Relaxed structures from a DFT study of an O vacancy near the interface of amorphous SiO2 on amorphous InGaZnO4 (model 2)

They can include metastable forms and reference structures, such as a clean host or a free molecule. Learned potentials proposed many of the starting structures, and made any amorphous part.

A reaction's end (Ga20H3In20NO149Si35Zn20), relaxed in r2SCAN:
248
Lattice="11 0 0 0 11 0 0 0 26.7144" pbc="T T T"
O 6.98 1.451 0.141
In 8.373 5.783 0.074
In 10.99 9.042 0.084
Zn 9.023 1.169 0.226
O 3.52 9.067 0.168
O 7.244 3.949 0.52
Zn 10.713 3.536 0.609
O 6.685 6.907 0.741
O 6.789 9.491 0.918
Zn 5.898 0.188 1.002
O 9.736 10.559 0.992
Ga 2.538 10.537 1.111
Zn 2.658 7.573 1.249
O 9.73 7.828 1.318
Zn 2.344 2.562 1.71
O 3.944 6.242 1.686
O 4.223 0.064 1.8
O 9.531 2.42 1.783
O 1.434 9.191 1.818
O 1.006 4.083 2.013
O 9.057 5.334 2.085
O 1.616 0.864 2.159
In 8.479 9.238 2.275
Zn 10.552 0.735 2.446
Zn 10.689 6.555 2.361
In 7.877 3.437 2.577
In 5.704 6.657 2.593
O 3.529 3.333 2.944
O 1.473 6.838 2.937
In 2.821 5.244 3.183
O 6.587 1.994 3.349
O 7.452 7.637 3.454
Ga 4.549 10.262 3.463
O 8.921 10.829 3.537
O 6.734 5.06 3.636
Ga 1.613 8.591 3.639
O 3.519 8.755 3.703
In 0.04 3.607 3.788
Ga 8.471 5.981 3.833
O 6.35 10.188 3.756
Zn 4.799 2.392 4.004
O 0.142 1.637 4.248
Zn 1.901 0.834 4.266
Ga 7.342 0.669 4.431
O 9.125 4.065 4.398
O 4.421 6.253 4.41
O 10.05 6.725 4.427
O 3.844 0.626 4.489
O 0.898 10.015 4.616
O 1.524 4.634 5.071
Zn 6.865 8.676 5.109
Zn 10.069 0.088 5.15
Ga 5.709 5.129 5.323
Ga 3.701 7.71 5.449
O 1.775 7.774 5.536
O 4.543 3.635 5.58
O 8.616 1.339 5.651
O 5.016 9.004 5.961
Ga 2.746 3.607 6.126
In 0.234 6.321 6.114
O 6.633 6.716 6.117
O 8.305 9.553 6.076
O 6.163 0.955 6.226
O 2.338 1.79 6.275
In 9.016 3.241 6.409
O 7.017 4.207 6.403
In 4.286 0.07 6.504
Ga 1.069 9.475 6.457
O 10.966 10.964 6.935
O 3.958 6.659 7.018
O 9.53 5.298 7.129
O 2.674 9.873 7.247
Zn 7.848 0.38 7.283
Zn 6.137 2.671 7.272
Ga 7.708 5.776 7.321
Ga 0.87 1.48 7.413
O 10.87 3.017 7.413
O 10.854 8.304 7.43
Zn 5.553 7.728 7.478
Ga 9.031 8.816 7.556
O 2.797 4.096 7.889
O 8.027 2.264 8.13
O 1.05 6.074 8.166
Ga 2.957 5.932 8.351
O 8.183 7.386 8.351
O 4.402 0.6 8.576
Zn 10.956 4.504 8.667
O 8.361 10.112 8.757
Zn 3.325 2.49 8.866
O 5.383 3.03 9.008
O 5.407 8.713 9.044
O 1.641 1.438 9.09
O 7.173 5.215 9.065
In 3.53 9.684 9.148
Ga 0.655 7.795 9.206
O 2.566 7.718 9.525
Ga 8.572 2.684 9.816
O 4.154 5.723 9.796
Ga 8.709 6.142 9.801
Ga 5.637 4.609 9.923
O 0.504 9.555 10.015
Zn 9.838 10.562 9.972
O 9.937 1.492 10.164
O 9.475 4.361 10.168
O 10.328 7.042 10.218
In 7.043 8.917 10.266
In 5.242 1.3 10.434
Ga 0.663 1.994 10.518
O 3.659 2.615 10.854
O 1.002 3.796 10.903
O 3.497 10.578 11.028
O 7.332 2.12 11.104
Ga 3.705 7.048 11.107
O 7.881 7.098 11.148
O 6.096 10.58 11.305
O 8.746 9.722 11.467
Ga 2.713 3.882 11.683
In 1.572 10.114 11.716
O 5.878 4.689 11.755
O 5.305 7.81 11.844
Zn 10.519 4.627 12.012
O 0.884 1.09 12.095
O 2.989 5.663 12.24
In 9.679 7.942 12.199
O 2.716 8.246 12.246
In 7.656 0.363 12.411
Zn 6.901 3.333 12.704
In 6.715 6.369 12.742
In 4.422 9.606 12.704
O 10.783 6.301 12.869
Zn 1.485 7.025 13.131
O 0.335 9.047 13.292
O 6.17 1.742 13.478
O 2.588 3.408 13.468
O 8.018 4.7 13.542
O 8.148 7.651 13.73
O 2.471 10.498 13.743
O 9.005 0.59 13.847
O 10.315 3.514 13.756
In 0.895 2.098 13.879
In 3.557 5.059 14.232
O 5.578 10.374 14.202
O 5.355 6.174 14.423
Si 1.19 9.847 14.455
Si 9.077 4.177 14.738
Si 5.602 0.891 14.75
O 0.208 0.039 15.007
O 2.253 6.481 15.107
O 4.152 1.469 15.235
Si 9.563 10.892 15.158
Si 8.335 7.964 15.305
O 8.226 2.933 15.431
O 9.084 9.383 15.41
O 4.176 8.195 15.649
O 1.635 2.442 15.735
Si 5.427 7.158 15.744
O 1.575 8.922 15.716
O 6.816 7.924 15.918
O 6.583 1.012 16.046
Si 2.647 7.774 16.045
Si 3.175 2.366 16.127
O 9.246 6.948 16.132
O 3.896 3.933 16.153
H 0.92 5.421 16.175
H 0.478 3.858 16.311
O 9.2 0.721 16.487
Si 7.955 1.75 16.491
N 0.366 4.775 16.754
Si 9.602 5.547 16.903
O 5.123 6.152 16.973
Si 4.682 4.678 17.434
O 2.586 7.508 17.624
O 3.152 1.923 17.671
H 0.835 4.71 17.657
O 8.398 4.813 17.761
O 5.953 3.84 17.87
O 7.914 2.254 18.029
O 10.269 6.339 18.272
O 0.729 0.789 18.442
Si 7.457 3.73 18.484
O 3.637 4.791 18.638
Si 2.017 1.757 18.805
Si 2.567 7.91 19.197
O 1.402 3.196 19.251
O 9.849 9.784 19.333
O 2.982 9.447 19.472
Si 10.838 0.062 19.609
O 1.113 7.532 19.745
Si 10.786 6.599 19.753
O 2.888 1.076 19.988
O 3.639 7.021 20.001
O 7.419 3.865 20.096
Si 3.813 5.433 20.132
O 9.921 1.165 20.39
O 0.141 5.164 20.479
Si 2.553 10.594 20.546
O 9.744 7.478 20.646
Si 1.262 4.008 20.664
O 5.289 5.225 20.674
Si 9.3 9.025 20.709
O 0.957 10.513 20.659
O 2.677 4.721 21.026
O 7.704 9.088 21.041
Si 6.528 4.443 21.329
Si 9.377 0.648 21.84
O 0.983 2.879 21.783
O 7.756 0.586 21.947
O 9.823 10.048 21.915
O 3.192 10.469 21.994
O 5.887 3.258 22.224
O 7.364 5.475 22.219
Si 7.237 10.056 22.285
O 5.649 9.901 22.369
O 10.015 1.598 22.974
Si 4.388 10.637 23.044
Si 0.459 2.308 23.195
O 4.842 1.146 23.37
O 9.63 5.029 23.397
O 8.769 7.435 23.381
Si 8.251 5.895 23.506
Si 5.31 2.665 23.595
O 7.839 9.777 23.775
O 1.374 1.243 24.027
O 3.965 3.417 24.168
O 0.498 3.532 24.231
O 0.937 6.056 24.285
Si 8.858 8.68 24.414
O 3.878 9.965 24.411
Si 10.78 4.938 24.502
O 6.464 2.828 24.734
O 3.212 7.389 24.81
O 7.537 5.626 24.902
O 10.305 9.164 24.861
Si 2.056 6.41 25.399
Si 3.995 8.693 25.391
O 5.578 8.354 25.459
Si 1.208 1.291 25.656
Si 3.467 3.556 25.701
O 8.154 8.171 25.817
O 2.756 4.991 25.907
O 10.225 4.94 26.047
O 10.787 1.859 26.19
O 2.384 2.392 26.239
O 1.537 10.834 26.266
Si 6.369 2.912 26.356
O 1.3 7.17 26.607
Si 6.725 8.262 26.562
O 4.765 3.197 26.65

A reaction's end (Ga20H3In20NO149Si35Zn20), relaxed in r2SCAN:
248
Lattice="11 0 0 0 11 0 0 0 26.7144" pbc="T T T"
O 6.968 1.464 0.122
In 8.328 5.795 0.08
In 10.997 9.038 0.119
Zn 9.003 1.179 0.225
O 3.526 9.082 0.173
O 7.22 3.954 0.524
Zn 10.682 3.566 0.608
O 6.625 6.909 0.747
O 6.769 9.503 0.939
Zn 5.9 0.216 1.012
O 9.721 10.568 0.981
Ga 2.539 10.549 1.107
Zn 2.675 7.585 1.261
O 9.737 7.849 1.362
Zn 2.324 2.568 1.702
O 3.93 6.224 1.685
O 4.221 0.078 1.796
O 9.521 2.432 1.787
O 1.447 9.201 1.823
O 0.992 4.095 2.005
O 9.036 5.342 2.075
O 1.607 0.867 2.154
In 8.466 9.242 2.281
Zn 10.543 0.737 2.433
Zn 10.681 6.546 2.367
In 7.861 3.438 2.572
In 5.68 6.653 2.606
O 1.466 6.839 2.933
O 3.495 3.315 2.965
In 2.798 5.236 3.171
O 6.576 1.976 3.319
O 7.438 7.628 3.448
Ga 4.558 10.241 3.44
O 8.917 10.832 3.528
O 6.722 5.051 3.626
Ga 1.618 8.585 3.633
O 3.534 8.73 3.683
O 6.357 10.174 3.743
In 0.025 3.594 3.771
Ga 8.461 5.982 3.824
Zn 4.791 2.368 3.983
Zn 1.907 0.829 4.245
O 0.136 1.629 4.236
Ga 7.337 0.666 4.421
O 9.117 4.071 4.383
O 4.408 6.229 4.409
O 10.039 6.727 4.42
O 3.855 0.597 4.473
O 0.909 10.008 4.606
O 1.514 4.63 5.049
Zn 10.068 0.077 5.128
Zn 6.87 8.668 5.097
Ga 5.707 5.112 5.31
Ga 3.701 7.692 5.44
O 1.781 7.76 5.524
O 8.625 1.345 5.623
O 4.552 3.61 5.569
O 5.022 8.98 5.947
Ga 2.744 3.591 6.076
In 0.228 6.311 6.098
O 6.638 6.71 6.095
O 8.311 9.546 6.06
O 6.177 0.927 6.189
O 2.337 1.776 6.201
In 9.028 3.247 6.39
O 7.021 4.203 6.377
Ga 1.074 9.46 6.441
In 4.305 0.028 6.476
O 10.959 10.943 6.91
O 3.971 6.643 7.01
O 9.532 5.306 7.109
Zn 6.141 2.649 7.214
O 2.684 9.841 7.229
Zn 7.876 0.373 7.257
Ga 0.875 1.465 7.337
Ga 7.715 5.771 7.291
O 10.892 3.012 7.367
O 10.861 8.286 7.408
Zn 5.564 7.712 7.464
Ga 9.047 8.803 7.532
O 2.775 4.065 7.844
O 8.027 2.256 8.075
O 1.079 6.079 8.145
Ga 2.967 5.892 8.318
O 8.17 7.396 8.348
O 4.443 0.538 8.544
Zn 0.087 4.447 8.668
O 8.395 10.103 8.737
Zn 3.361 2.456 8.8
O 5.382 2.993 8.946
O 1.695 1.381 8.982
O 7.173 5.207 9.03
O 5.415 8.665 9.046
In 3.538 9.655 9.133
Ga 0.679 7.776 9.188
O 2.592 7.709 9.562
Ga 8.603 2.655 9.747
Ga 5.626 4.582 9.837
O 4.114 5.659 9.78
Ga 8.733 6.102 9.761
Zn 9.906 10.524 9.934
O 9.972 1.466 10.039
O 0.572 9.529 9.982
O 9.501 4.329 10.084
O 10.33 7.03 10.166
In 7.114 8.852 10.19
In 5.229 1.218 10.417
Ga 0.706 1.961 10.388
O 1.092 3.79 10.662
O 3.665 2.558 10.789
O 7.346 2.029 10.998
O 3.565 10.565 11.028
Ga 3.708 7.035 11.1
O 7.911 7.041 11.139
O 6.153 10.486 11.274
O 8.815 9.661 11.43
Ga 2.775 3.91 11.555
O 5.809 4.66 11.672
In 1.628 10.071 11.712
Zn 10.646 4.585 11.819
O 5.34 7.726 11.825
O 0.865 1.017 11.919
O 2.965 5.671 12.198
In 9.702 7.859 12.191
In 7.729 0.327 12.3
O 2.792 8.293 12.315
Zn 6.746 3.233 12.53
In 4.565 9.555 12.649
O 10.869 6.223 12.737
In 6.733 6.267 12.703
Zn 1.504 7.042 13.171
O 6.046 1.666 13.309
O 10.348 3.164 13.286
O 2.625 3.37 13.321
O 8.032 4.469 13.267
O 0.34 8.977 13.284
In 1.106 1.896 13.746
O 8.248 7.41 13.783
O 2.233 10.736 13.761
O 8.75 0.395 13.972
Si 9.219 3.894 14.241
In 3.491 5.013 14.205
O 5.471 10.383 14.27
O 5.374 6.038 14.386
Si 1.085 9.858 14.468
Si 5.533 0.943 14.683
H 9.866 5.007 14.906
O 2.251 6.487 15.032
O 0.038 10.945 15.07
O 4.092 1.52 15.203
Si 9.421 10.739 15.247
O 8.558 2.928 15.372
Si 8.351 7.774 15.36
O 4.209 8.115 15.548
O 9.103 9.186 15.496
O 1.574 2.468 15.621
Si 5.424 7.049 15.692
O 1.634 8.936 15.661
O 6.55 1.285 15.909
O 6.807 7.818 15.876
Si 2.672 7.755 15.979
Si 3.083 2.388 16.098
O 3.793 3.949 16.147
O 9.172 6.747 16.279
Si 7.993 1.818 16.413
H 0.016 4.397 16.394
O 9.009 0.573 16.558
O 5.115 6.083 16.947
N 10.782 4.808 17.28
Si 4.583 4.652 17.44
O 3.042 1.963 17.644
Si 9.433 5.778 17.55
O 2.677 7.56 17.567
O 7.948 2.404 17.918
O 5.775 3.716 17.922
O 8.013 5.038 17.855
H 0.177 4.263 18.032
O 0.676 0.862 18.522
Si 7.296 3.752 18.497
O 3.572 4.861 18.659
Si 1.985 1.815 18.844
O 9.732 6.628 18.893
Si 2.581 7.953 19.129
O 1.407 3.246 19.35
O 2.92 9.506 19.419
O 9.881 9.828 19.53
O 1.116 7.529 19.601
Si 10.829 0.15 19.724
O 2.913 1.119 19.977
O 3.634 7.101 20.001
O 7.324 3.771 20.116
Si 3.82 5.513 20.134
Si 10.807 6.736 20.078
O 9.894 1.261 20.476
Si 2.57 10.639 20.534
O 0.192 5.243 20.621
O 5.312 5.309 20.642
Si 1.317 4.077 20.749
O 0.981 10.623 20.751
Si 9.441 9.149 20.979
O 2.73 4.798 21.085
O 10.115 7.703 21.175
O 7.832 9.128 21.231
Si 6.483 4.449 21.331
Si 9.35 0.808 21.948
O 1.038 2.95 21.867
O 3.272 10.442 21.941
O 7.735 0.659 22.069
O 9.885 10.257 22.122
O 5.775 3.311 22.23
O 7.38 5.435 22.215
Si 7.282 10.11 22.425
O 5.701 9.899 22.471
O 9.958 1.82 23.041
Si 4.399 10.638 23.054
Si 0.456 2.406 23.261
O 4.81 1.158 23.369
O 9.634 5.092 23.43
O 8.635 7.454 23.442
Si 8.21 5.887 23.531
Si 5.252 2.682 23.602
O 7.877 9.848 23.921
O 1.327 1.279 24.05
O 3.905 3.414 24.187
O 0.531 3.613 24.312
O 0.934 6.122 24.303
O 3.837 9.976 24.407
Si 10.779 5.011 24.54
Si 8.84 8.665 24.492
O 6.419 2.845 24.727
O 3.233 7.393 24.828
O 7.489 5.577 24.913
O 10.32 9.065 24.898
Si 2.062 6.436 25.419
Si 3.994 8.714 25.393
O 5.585 8.402 25.452
Si 1.182 1.304 25.68
Si 3.436 3.567 25.724
O 2.736 5.006 25.929
O 8.146 8.139 25.891
O 10.209 5.006 26.078
O 10.762 1.879 26.204
O 2.36 2.401 26.268
Si 6.345 2.925 26.349
O 1.52 10.844 26.272
O 1.313 7.19 26.631
Si 6.695 8.274 26.59
O 4.742 3.206 26.661

A reaction's end (Ga20H3In20NO149Si35Zn20), relaxed in r2SCAN:
248
Lattice="11 0 0 0 11 0 0 0 26.7144" pbc="T T T"
O 6.98 1.451 0.141
In 8.373 5.783 0.074
In 10.99 9.042 0.085
Zn 9.023 1.169 0.226
O 3.521 9.067 0.168
O 7.245 3.949 0.52
Zn 10.713 3.536 0.609
O 6.685 6.907 0.741
O 6.79 9.491 0.918
Zn 5.898 0.188 1.002
O 9.736 10.559 0.992
Ga 2.538 10.537 1.111
Zn 2.658 7.573 1.249
O 9.731 7.828 1.319
Zn 2.345 2.562 1.71
O 3.944 6.242 1.686
O 4.224 0.064 1.8
O 9.532 2.42 1.783
O 1.435 9.191 1.818
O 1.006 4.083 2.014
O 9.057 5.334 2.085
O 1.616 0.864 2.159
In 8.479 9.238 2.276
Zn 10.552 0.735 2.446
Zn 10.689 6.555 2.361
In 7.878 3.437 2.577
In 5.704 6.657 2.593
O 3.529 3.333 2.944
O 1.473 6.838 2.937
In 2.821 5.244 3.183
O 6.587 1.994 3.349
O 7.452 7.637 3.454
Ga 4.55 10.261 3.463
O 8.921 10.83 3.538
O 6.734 5.06 3.636
Ga 1.613 8.591 3.639
O 3.52 8.754 3.704
In 0.04 3.607 3.787
Ga 8.471 5.981 3.833
O 6.35 10.188 3.756
Zn 4.799 2.392 4.004
O 0.142 1.637 4.248
Zn 1.901 0.834 4.266
Ga 7.343 0.669 4.431
O 9.125 4.065 4.399
O 4.421 6.253 4.41
O 10.05 6.725 4.427
O 3.844 0.626 4.489
O 0.898 10.014 4.617
O 1.524 4.634 5.071
Zn 6.865 8.676 5.109
Zn 10.069 0.088 5.15
Ga 5.709 5.129 5.323
Ga 3.701 7.71 5.449
O 1.775 7.774 5.537
O 4.543 3.635 5.581
O 8.616 1.339 5.651
O 5.016 9.004 5.961
Ga 2.746 3.607 6.126
In 0.234 6.321 6.114
O 6.633 6.716 6.117
O 8.306 9.553 6.076
O 6.163 0.955 6.226
O 2.338 1.79 6.275
In 9.016 3.24 6.41
O 7.017 4.207 6.403
In 4.287 0.07 6.505
Ga 1.069 9.474 6.458
O 10.966 10.964 6.935
O 3.958 6.659 7.018
O 9.53 5.298 7.129
O 2.674 9.873 7.247
Zn 7.848 0.38 7.283
Zn 6.137 2.671 7.272
Ga 7.708 5.776 7.321
Ga 0.87 1.48 7.413
O 10.87 3.017 7.414
O 10.854 8.304 7.43
Zn 5.553 7.728 7.478
Ga 9.031 8.816 7.556
O 2.797 4.096 7.889
O 8.027 2.263 8.131
O 1.051 6.073 8.167
Ga 2.957 5.932 8.351
O 8.184 7.386 8.351
O 4.402 0.6 8.577
Zn 10.956 4.503 8.668
O 8.361 10.112 8.757
Zn 3.325 2.489 8.866
O 5.383 3.03 9.008
O 5.407 8.713 9.044
O 1.641 1.437 9.09
O 7.173 5.215 9.065
In 3.529 9.684 9.148
Ga 0.655 7.795 9.206
O 2.566 7.718 9.525
Ga 8.572 2.684 9.816
O 4.154 5.723 9.796
Ga 8.709 6.142 9.801
Ga 5.637 4.609 9.923
O 0.504 9.555 10.015
Zn 9.838 10.562 9.972
O 9.937 1.492 10.165
O 9.475 4.361 10.168
O 10.328 7.042 10.218
In 7.043 8.917 10.266
In 5.242 1.3 10.434
Ga 0.662 1.994 10.519
O 3.659 2.615 10.854
O 1.002 3.796 10.903
O 3.497 10.578 11.028
O 7.332 2.12 11.104
Ga 3.705 7.048 11.106
O 7.881 7.098 11.148
O 6.096 10.58 11.305
O 8.746 9.722 11.467
Ga 2.713 3.882 11.683
In 1.572 10.114 11.716
O 5.878 4.689 11.755
O 5.305 7.81 11.844
Zn 10.518 4.626 12.012
O 0.884 1.09 12.095
O 2.989 5.663 12.239
In 9.679 7.942 12.199
O 2.716 8.246 12.246
In 7.655 0.363 12.411
Zn 6.9 3.333 12.704
In 6.715 6.369 12.742
In 4.422 9.606 12.704
O 10.783 6.301 12.869
Zn 1.485 7.025 13.13
O 0.335 9.047 13.291
O 6.17 1.742 13.478
O 2.587 3.408 13.468
O 8.018 4.7 13.543
O 8.148 7.651 13.73
O 2.47 10.498 13.743
O 9.005 0.589 13.847
O 10.314 3.514 13.756
In 0.894 2.097 13.879
In 3.556 5.059 14.232
O 5.578 10.374 14.202
O 5.354 6.175 14.423
Si 1.19 9.847 14.455
Si 9.077 4.177 14.738
Si 5.602 0.891 14.75
O 0.208 0.039 15.008
O 2.252 6.481 15.107
O 4.152 1.469 15.234
Si 9.563 10.892 15.158
Si 8.334 7.964 15.305
O 8.226 2.933 15.432
O 9.084 9.383 15.41
O 4.175 8.195 15.65
O 1.635 2.443 15.735
Si 5.427 7.159 15.744
O 1.574 8.921 15.715
O 6.815 7.926 15.918
O 6.583 1.012 16.046
Si 2.646 7.774 16.045
Si 3.175 2.366 16.127
O 9.244 6.947 16.133
O 3.897 3.933 16.153
H 0.918 5.421 16.171
H 0.478 3.857 16.312
O 9.2 0.721 16.487
Si 7.955 1.75 16.492
N 0.367 4.776 16.753
Si 9.602 5.547 16.904
O 5.123 6.153 16.973
Si 4.682 4.679 17.433
O 2.584 7.507 17.624
O 3.152 1.923 17.671
H 0.84 4.713 17.655
O 8.4 4.812 17.764
O 5.954 3.842 17.869
O 7.914 2.254 18.03
O 10.271 6.34 18.272
O 0.729 0.79 18.442
Si 7.458 3.729 18.485
O 3.637 4.791 18.638
Si 2.018 1.758 18.806
Si 2.567 7.91 19.197
O 1.403 3.196 19.251
O 9.849 9.784 19.333
O 2.983 9.448 19.471
Si 10.839 0.062 19.609
O 1.114 7.533 19.746
Si 10.787 6.6 19.752
O 2.889 1.077 19.988
O 3.639 7.022 20.001
O 7.419 3.864 20.097
Si 3.814 5.434 20.132
O 9.922 1.165 20.39
O 0.142 5.164 20.479
Si 2.554 10.595 20.546
O 9.744 7.478 20.646
Si 1.262 4.009 20.663
O 5.29 5.226 20.673
Si 9.301 9.025 20.709
O 0.958 10.514 20.659
O 2.678 4.722 21.026
O 7.704 9.088 21.041
Si 6.528 4.443 21.33
Si 9.378 0.648 21.84
O 0.983 2.88 21.783
O 7.756 0.586 21.948
O 9.823 10.048 21.916
O 3.193 10.468 21.993
O 5.886 3.259 22.225
O 7.364 5.475 22.219
Si 7.238 10.056 22.286
O 5.649 9.901 22.369
O 10.015 1.598 22.975
Si 4.388 10.637 23.044
Si 0.46 2.308 23.195
O 4.843 1.146 23.369
O 9.63 5.029 23.397
O 8.77 7.435 23.381
Si 8.251 5.895 23.506
Si 5.31 2.665 23.595
O 7.839 9.777 23.776
O 1.374 1.244 24.027
O 3.964 3.416 24.168
O 0.499 3.532 24.232
O 0.937 6.056 24.285
Si 8.858 8.679 24.414
O 3.879 9.965 24.411
Si 10.781 4.938 24.502
O 6.464 2.828 24.734
O 3.212 7.39 24.81
O 7.537 5.626 24.901
O 10.305 9.164 24.861
Si 2.056 6.41 25.399
Si 3.996 8.693 25.391
O 5.579 8.353 25.459
Si 1.209 1.291 25.656
Si 3.467 3.556 25.702
O 8.155 8.171 25.817
O 2.756 4.991 25.907
O 10.225 4.94 26.047
O 10.787 1.859 26.19
O 2.384 2.392 26.239
O 1.538 10.834 26.266
Si 6.369 2.912 26.356
O 1.3 7.171 26.607
Si 6.726 8.262 26.562
O 4.765 3.197 26.651

A reaction's end (Ga20H3In20NO149Si35Zn20), relaxed in r2SCAN:
248
Lattice="11 0 0 0 11 0 0 0 26.7144" pbc="T T T"
O 6.969 1.461 0.114
In 8.327 5.794 0.077
In 10.997 9.035 0.118
Zn 9.004 1.175 0.219
O 3.525 9.087 0.168
O 7.221 3.95 0.516
Zn 10.679 3.564 0.604
O 6.625 6.91 0.745
O 6.766 9.504 0.941
Zn 5.901 0.22 1.016
O 9.72 10.565 0.98
Ga 2.536 10.552 1.103
Zn 2.676 7.588 1.259
O 9.736 7.843 1.358
Zn 2.321 2.569 1.695
O 3.927 6.226 1.68
O 4.218 0.079 1.794
O 9.518 2.428 1.782
O 1.446 9.202 1.819
O 0.986 4.094 2.003
O 1.602 0.869 2.15
O 9.031 5.337 2.072
In 8.465 9.235 2.279
Zn 10.537 0.734 2.431
Zn 10.678 6.538 2.364
In 7.855 3.432 2.567
In 5.677 6.65 2.603
O 3.499 3.319 2.948
O 1.461 6.837 2.93
In 2.794 5.235 3.168
O 6.567 1.968 3.31
O 7.434 7.624 3.448
Ga 4.548 10.241 3.437
O 8.909 10.825 3.526
O 6.715 5.045 3.621
Ga 1.609 8.582 3.63
O 3.524 8.731 3.684
O 6.345 10.169 3.744
In 0.019 3.59 3.767
Ga 8.453 5.975 3.821
Zn 4.783 2.368 3.977
Zn 1.895 0.824 4.243
O 0.129 1.625 4.235
Ga 7.326 0.661 4.417
O 9.108 4.061 4.378
O 4.402 6.229 4.404
O 10.032 6.719 4.415
O 3.841 0.599 4.466
O 0.896 10.003 4.602
O 1.507 4.622 5.048
Zn 10.059 0.074 5.128
Zn 6.859 8.664 5.097
Ga 5.697 5.107 5.306
Ga 3.692 7.691 5.437
O 1.77 7.757 5.522
O 8.611 1.334 5.622
O 4.54 3.607 5.564
O 5.013 8.977 5.951
Ga 2.734 3.586 6.084
In 0.22 6.305 6.091
O 6.629 6.699 6.091
O 8.293 9.543 6.07
O 6.163 0.925 6.183
O 2.333 1.768 6.218
In 9.018 3.23 6.386
O 7.013 4.191 6.371
Ga 1.06 9.453 6.438
In 4.288 0.031 6.469
O 10.948 10.935 6.91
O 3.959 6.637 7.002
O 9.526 5.285 7.098
Zn 6.132 2.643 7.212
O 2.669 9.844 7.222
Zn 7.855 0.358 7.256
Ga 7.71 5.758 7.284
Ga 0.869 1.45 7.353
O 10.878 2.99 7.37
O 10.844 8.28 7.407
Zn 5.558 7.699 7.461
Ga 9.028 8.797 7.542
O 2.765 4.067 7.849
O 8.02 2.239 8.081
O 1.057 6.066 8.135
Ga 2.948 5.902 8.316
O 8.168 7.371 8.335
O 4.431 0.534 8.536
Zn 0.048 4.444 8.645
Zn 3.338 2.457 8.806
O 8.36 10.088 8.75
O 5.364 2.995 8.937
O 1.677 1.372 9.006
O 7.166 5.192 9.025
O 5.401 8.649 9.046
In 3.532 9.643 9.119
Ga 0.655 7.767 9.18
O 2.565 7.701 9.533
Ga 8.592 2.64 9.755
Ga 5.613 4.582 9.832
O 4.119 5.681 9.763
Ga 8.714 6.099 9.757
O 0.514 9.517 9.987
Zn 9.851 10.519 9.96
O 9.961 1.456 10.084
O 9.491 4.32 10.077
O 10.321 7.006 10.173
In 7.062 8.856 10.236
In 5.229 1.22 10.391
Ga 0.697 1.946 10.423
O 1.083 3.771 10.695
O 3.667 2.552 10.794
O 7.324 2.026 11.001
O 3.531 10.545 11.007
Ga 3.713 7.03 11.09
O 7.897 7.04 11.136
O 6.107 10.505 11.291
O 8.765 9.657 11.459
Ga 2.767 3.885 11.576
O 5.79 4.674 11.669
In 1.602 10.053 11.684
Zn 10.63 4.606 11.796
O 5.329 7.76 11.837
O 0.89 1.017 11.973
O 2.978 5.65 12.194
In 9.693 7.862 12.188
O 2.763 8.251 12.269
In 7.668 0.319 12.351
Zn 6.741 3.249 12.511
O 10.85 6.222 12.749
In 6.72 6.287 12.7
In 4.474 9.578 12.692
Zn 1.504 7.01 13.149
O 8.019 4.5 13.243
O 10.34 3.227 13.319
O 2.627 3.361 13.347
O 0.342 8.973 13.267
O 6.081 1.7 13.36
O 2.369 10.584 13.724
In 1.04 1.958 13.773
O 8.249 7.423 13.788
O 8.859 0.486 13.908
Si 9.185 3.949 14.248
In 3.514 5.012 14.2
O 5.535 10.389 14.243
O 5.384 6.058 14.387
Si 1.144 9.823 14.434
Si 5.57 0.936 14.71
H 9.794 5.076 14.926
O 2.259 6.471 15.027
O 0.125 10.971 14.995
O 4.126 1.494 15.236
Si 9.494 10.797 15.187
O 8.514 2.979 15.368
Si 8.352 7.834 15.352
O 9.101 9.258 15.433
O 4.198 8.126 15.536
O 1.597 2.45 15.64
Si 5.43 7.075 15.688
O 1.602 8.905 15.67
O 6.602 1.234 15.935
O 6.804 7.865 15.867
Si 2.666 7.74 15.977
Si 3.111 2.382 16.106
O 3.822 3.945 16.139
H 0.088 4.572 16.347
O 9.178 6.845 16.313
Si 8.031 1.833 16.409
O 9.116 0.641 16.503
O 5.13 6.099 16.939
N 10.825 4.91 17.256
Si 4.611 4.661 17.429
Si 9.447 5.835 17.55
O 2.691 7.552 17.565
O 3.065 1.975 17.656
O 8.049 5.043 17.826
O 7.984 2.408 17.919
O 5.811 3.73 17.899
H 0.211 4.317 17.977
O 0.689 0.866 18.521
Si 7.33 3.764 18.483
O 3.599 4.86 18.648
Si 1.995 1.823 18.846
O 9.713 6.641 18.927
Si 2.586 7.953 19.124
O 1.41 3.255 19.342
O 2.923 9.508 19.411
O 9.889 9.834 19.531
O 1.117 7.532 19.586
Si 10.839 0.155 19.722
O 2.918 1.123 19.982
O 3.637 7.101 19.997
O 7.346 3.792 20.102
Si 3.833 5.513 20.125
Si 10.814 6.746 20.089
O 9.903 1.269 20.471
Si 2.577 10.639 20.53
O 0.204 5.253 20.626
O 5.325 5.316 20.634
Si 1.324 4.082 20.744
O 0.988 10.624 20.749
Si 9.457 9.159 20.984
O 2.743 4.795 21.074
O 10.144 7.721 21.193
O 7.848 9.133 21.233
Si 6.497 4.456 21.321
Si 9.355 0.82 21.943
O 1.046 2.955 21.862
O 3.282 10.432 21.934
O 7.74 0.666 22.062
O 9.895 10.272 22.123
O 5.79 3.315 22.218
O 7.388 5.442 22.211
Si 7.292 10.116 22.423
O 5.711 9.9 22.468
O 9.959 1.837 23.033
Si 4.407 10.639 23.047
O 4.813 1.164 23.349
Si 0.46 2.414 23.256
O 9.637 5.099 23.429
O 8.635 7.461 23.441
Si 8.213 5.893 23.529
Si 5.259 2.686 23.589
O 7.885 9.858 23.92
O 1.325 1.282 24.043
O 3.912 3.418 24.175
O 0.536 3.619 24.308
O 0.936 6.128 24.299
O 3.846 9.986 24.404
Si 10.782 5.016 24.538
Si 8.842 8.67 24.492
O 6.425 2.843 24.717
O 3.233 7.402 24.821
O 7.49 5.581 24.91
O 10.323 9.066 24.897
Si 2.066 6.44 25.413
Si 3.996 8.721 25.389
O 5.585 8.405 25.451
Si 1.182 1.306 25.673
Si 3.44 3.569 25.713
O 2.744 5.01 25.917
O 8.146 8.146 25.891
O 10.21 5.008 26.076
O 10.761 1.88 26.198
O 2.36 2.405 26.258
Si 6.348 2.922 26.339
O 1.521 10.848 26.266
O 4.745 3.203 26.649
O 1.317 7.19 26.628
Si 6.694 8.276 26.59
